Relaxed surfaces of GaRu2Be2 (I4/mmm)

Miller indices refer to the conventional cell with roughly a = 2.9 Å, c = 13.3 Å. A slab's termination, or an adsorbate's site, needn't be the most stable one. Unless it was free, the lattice is the bulk crystal's, which may come from another functional.

A (001) slab with H added as an adsorbate (Be16Ga8HRu16, net moment 1.1 μB), relaxed in r2SCAN with the first 28 atoms held:
41
Lattice="5.7022 0 0 0 5.7022 0 0 0 27.312" pbc="T T F"
Be 0 0 6.193
Be 2.851 0 6.193
Be 0 2.851 6.193
Be 2.851 2.851 6.193
Ru 1.426 1.426 7.258
Ru 4.277 1.426 7.258
Ru 1.426 4.277 7.258
Ru 4.277 4.277 7.258
Ga 0 0 8.904
Ga 2.851 0 8.904
Ga 0 2.851 8.904
Ga 2.851 2.851 8.904
Ru 1.426 1.426 10.545
Ru 4.277 1.426 10.545
Ru 1.426 4.277 10.545
Ru 4.277 4.277 10.545
Be 0 0 11.866
Be 2.851 0 11.866
Be 0 2.851 11.866
Be 2.851 2.851 11.866
Be 1.426 1.426 12.945
Be 4.277 1.426 12.945
Be 1.426 4.277 12.945
Be 4.277 4.277 12.945
Ru 0 0 14.266
Ru 2.851 0 14.266
Ru 0 2.851 14.266
Ru 2.851 2.851 14.266
Ga 1.382 1.426 15.916
Ga 4.321 1.426 15.916
Ga 1.371 4.277 15.91
Ga 4.331 4.277 15.91
Ru 2.851 2.876 17.447
Ru 2.851 5.677 17.447
Ru 0 0.003 17.688
Ru 0 2.848 17.688
Be 1.63 1.426 18.58
Be 4.072 1.426 18.58
Be 1.513 4.277 18.616
Be 4.189 4.277 18.616
H 0 1.426 18.838

A (001) slab with H added as an adsorbate (Be16Ga8HRu16, net moment 0.3 μB), relaxed in r2SCAN with the first 28 atoms held:
41
Lattice="5.7022 0 0 0 5.7022 0 0 0 27.312" pbc="T T F"
Be 0 0 6.193
Be 2.851 0 6.193
Be 0 2.851 6.193
Be 2.851 2.851 6.193
Ru 1.426 1.426 7.258
Ru 4.277 1.426 7.258
Ru 1.426 4.277 7.258
Ru 4.277 4.277 7.258
Ga 0 0 8.904
Ga 2.851 0 8.904
Ga 0 2.851 8.904
Ga 2.851 2.851 8.904
Ru 1.426 1.426 10.545
Ru 4.277 1.426 10.545
Ru 1.426 4.277 10.545
Ru 4.277 4.277 10.545
Be 0 0 11.866
Be 2.851 0 11.866
Be 0 2.851 11.866
Be 2.851 2.851 11.866
Be 1.426 1.426 12.945
Be 4.277 1.426 12.945
Be 1.426 4.277 12.945
Be 4.277 4.277 12.945
Ru 0 0 14.266
Ru 2.851 0 14.266
Ru 0 2.851 14.266
Ru 2.851 2.851 14.266
Ga 1.405 1.405 15.904
Ga 4.298 1.408 15.902
Ga 1.408 4.298 15.902
Ga 4.294 4.294 15.899
Ru 2.858 0 17.508
Ru 0 2.858 17.508
Ru 2.851 2.851 17.475
Ru 0.006 0.006 17.752
Be 1.476 1.476 18.588
Be 4.222 1.479 18.588
Be 1.479 4.222 18.588
Be 4.223 4.223 18.591
H 0.136 0.136 19.348
